Relaxed crystal structures

Sr3As2O6 (P-1), relaxed in r2SCAN:
{"group": "P-1", "cell": {"a": 5.704, "b": 9.025, "c": 11.461, "alpha": 105.42, "beta": 90.36, "gamma": 107.81}, "sites": [["Sr", "1a", 0, 0, 0], ["Sr", "2i", 0.1472, 0.2832, 0.79], ["Sr", "2i", 0.2335, 0.391, 0.204], ["Sr", "2i", 0.3867, 0.7873, 0.4529], ["Sr", "2i", 0.4903, 0.9746, 0.8007], ["As", "2i", 0.0375, 0.0902, 0.3714], ["As", "2i", 0.2368, 0.4973, 0.5896], ["As", "2i", 0.3163, 0.6638, 0.9885], ["O", "2i", 0.0145, 0.5605, 0.3227], ["O", "2i", 0.0193, 0.099, 0.2173], ["O", "2i", 0.0701, 0.7473, 0.0101], ["O", "2i", 0.2029, 0.9495, 0.3477], ["O", "2i", 0.2696, 0.0381, 0.6364], ["O", "2i", 0.3836, 0.7057, 0.6615], ["O", "2i", 0.395, 0.6714, 0.1377], ["O", "2i", 0.4281, 0.4137, 0.6554], ["O", "2i", 0.4394, 0.1669, 0.0283]]}

Ba3As2O6 (P-1), relaxed in r2SCAN:
{"group": "P-1", "cell": {"a": 5.894, "b": 9.458, "c": 12.13, "alpha": 104.24, "beta": 90.3, "gamma": 107.36}, "sites": [["Ba", "1a", 0, 0, 0], ["Ba", "2i", 0.1362, 0.2803, 0.7954], ["Ba", "2i", 0.2295, 0.3894, 0.2065], ["Ba", "2i", 0.3931, 0.7868, 0.4595], ["Ba", "2i", 0.4888, 0.9704, 0.8018], ["As", "2i", 0.0388, 0.0838, 0.3677], ["As", "2i", 0.2394, 0.5003, 0.5978], ["As", "2i", 0.3231, 0.6663, 0.9966], ["O", "2i", 0.0148, 0.5651, 0.3288], ["O", "2i", 0.0338, 0.0843, 0.2195], ["O", "2i", 0.0851, 0.7451, 0.0013], ["O", "2i", 0.2111, 0.9576, 0.3575], ["O", "2i", 0.2559, 0.0373, 0.6384], ["O", "2i", 0.3673, 0.6942, 0.6757], ["O", "2i", 0.3731, 0.6777, 0.1415], ["O", "2i", 0.4212, 0.414, 0.6571], ["O", "2i", 0.4363, 0.1752, 0.0189]]}

Ba3P2O6 (P-1), relaxed in r2SCAN:
{"group": "P-1", "cell": {"a": 5.722, "b": 9.294, "c": 12.083, "alpha": 102.66, "beta": 89.58, "gamma": 107.29}, "sites": [["Ba", "1a", 0, 0, 0], ["Ba", "2i", 0.1458, 0.2956, 0.81], ["Ba", "2i", 0.2101, 0.3816, 0.2095], ["Ba", "2i", 0.3803, 0.7738, 0.4692], ["Ba", "2i", 0.4868, 0.9688, 0.801], ["P", "2i", 0.0271, 0.0621, 0.3557], ["P", "2i", 0.252, 0.5101, 0.615], ["P", "2i", 0.3292, 0.672, 0.9994], ["O", "2i", 0.0018, 0.5655, 0.3319], ["O", "2i", 0.0304, 0.0664, 0.2191], ["O", "2i", 0.1179, 0.7512, -0.0089], ["O", "2i", 0.1983, 0.9543, 0.3564], ["O", "2i", 0.2501, 0.0418, 0.6416], ["O", "2i", 0.3489, 0.685, 0.6919], ["O", "2i", 0.3449, 0.6695, 0.1306], ["O", "2i", 0.4251, 0.4253, 0.6616], ["O", "2i", 0.4272, 0.1908, 0.0129]]}

Sr3Sb2O6 (P-1), relaxed in r2SCAN:
{"group": "P-1", "cell": {"a": 6.009, "b": 9.429, "c": 11.486, "alpha": 105.39, "beta": 89.96, "gamma": 108.78}, "sites": [["Sr", "1a", 0, 0, 0], ["Sr", "2i", 0.1629, 0.283, 0.7872], ["Sr", "2i", 0.2133, 0.3985, 0.1976], ["Sr", "2i", 0.3779, 0.7804, 0.4197], ["Sr", "2i", 0.4719, 0.9652, 0.797], ["Sb", "2i", 0.0475, 0.0972, 0.377], ["Sb", "2i", 0.2401, 0.4969, 0.5767], ["Sb", "2i", 0.3121, 0.6648, 0.9868], ["O", "2i", 0.0051, 0.5598, 0.314], ["O", "2i", 0.0113, 0.1271, 0.2166], ["O", "2i", 0.0492, 0.747, 0.0155], ["O", "2i", 0.1973, 0.9379, 0.3255], ["O", "2i", 0.2737, 0.0507, 0.6437], ["O", "2i", 0.3832, 0.7228, 0.6357], ["O", "2i", 0.4004, 0.6712, 0.1493], ["O", "2i", 0.4493, 0.4295, 0.662], ["O", "2i", 0.4342, 0.149, 0.0233]]}
